Relaxed point defects in Ir3Si (I4/mcm)

Each is one defect in a periodic cell, named by the atoms that it adds and removes. Nearby atoms may have rearranged, and its site needn't be the most stable one. Unless it was free, the lattice is the bulk crystal's, which may come from another functional.

One Ir vacancy (Ir47Si16), relaxed in r2SCAN:
63
Lattice="-10.4883 0 0 5.2441 5.2441 7.9777 0 20.9766 15.9554" pbc="T T T"
Ir -7.885 2.603 1.994
Ir -2.603 2.603 1.994
Si 0 2.621 1.994
Ir -6.209 3.587 4
Ir -0.957 3.574 4.003
Ir -8.836 4.278 3.974
Ir -3.587 4.28 4
Ir -5.244 5.244 6.004
Ir 0 5.244 5.983
Si 2.623 5.21 5.98
Si -2.623 5.278 5.98
Ir -7.868 7.865 5.983
Si -0.034 7.867 5.987
Ir -3.611 6.189 8.002
Ir 1.67 6.201 7.964
Ir -6.189 6.878 8.002
Ir -0.966 6.897 7.992
Ir -4.287 8.818 7.964
Ir 0.964 8.831 7.966
Ir -6.897 9.523 7.992
Ir -1.658 9.524 7.966
Si 0 7.882 9.972
Ir -5.244 10.488 9.972
Si -2.606 10.488 9.972
Ir 0 10.488 9.972
Si 2.606 10.488 9.972
Si 0 13.094 9.972
Ir -6.189 14.099 11.942
Ir -3.611 14.788 11.942
Ir -1.658 11.453 11.978
Ir 3.592 11.454 11.952
Ir 0.964 12.146 11.978
Ir -4.287 12.159 11.981
Ir -0.966 14.08 11.952
Ir -8.818 14.775 11.981
Ir -5.244 15.732 13.94
Si -0.034 13.109 13.958
Ir 2.621 13.112 13.961
Si -2.623 15.698 13.964
Ir 0 15.732 13.961
Si -7.865 15.767 13.964
Si -5.21 18.354 13.964
Ir -2.621 18.353 13.961
Ir -3.587 16.697 15.944
Ir -6.209 17.39 15.944
Ir -0.957 17.403 15.941
Ir -6.915 20.02 15.941
Ir 1.653 16.698 15.97
Ir -4.278 19.324 15.97
Ir 0.945 19.343 15.98
Ir -1.633 20.032 15.98
Ir -2.603 18.374 17.95
Si 0 18.356 17.95
Ir 2.603 18.374 17.95
Ir -5.244 20.977 17.95
Si -2.621 20.977 17.95
Si 2.621 20.977 17.95
Ir -1.633 21.921 19.92
Ir -4.278 22.629 19.93
Ir 0.945 22.61 19.92
Ir 3.574 21.934 19.958
Si -5.21 23.6 21.935
Ir -2.621 23.6 21.939
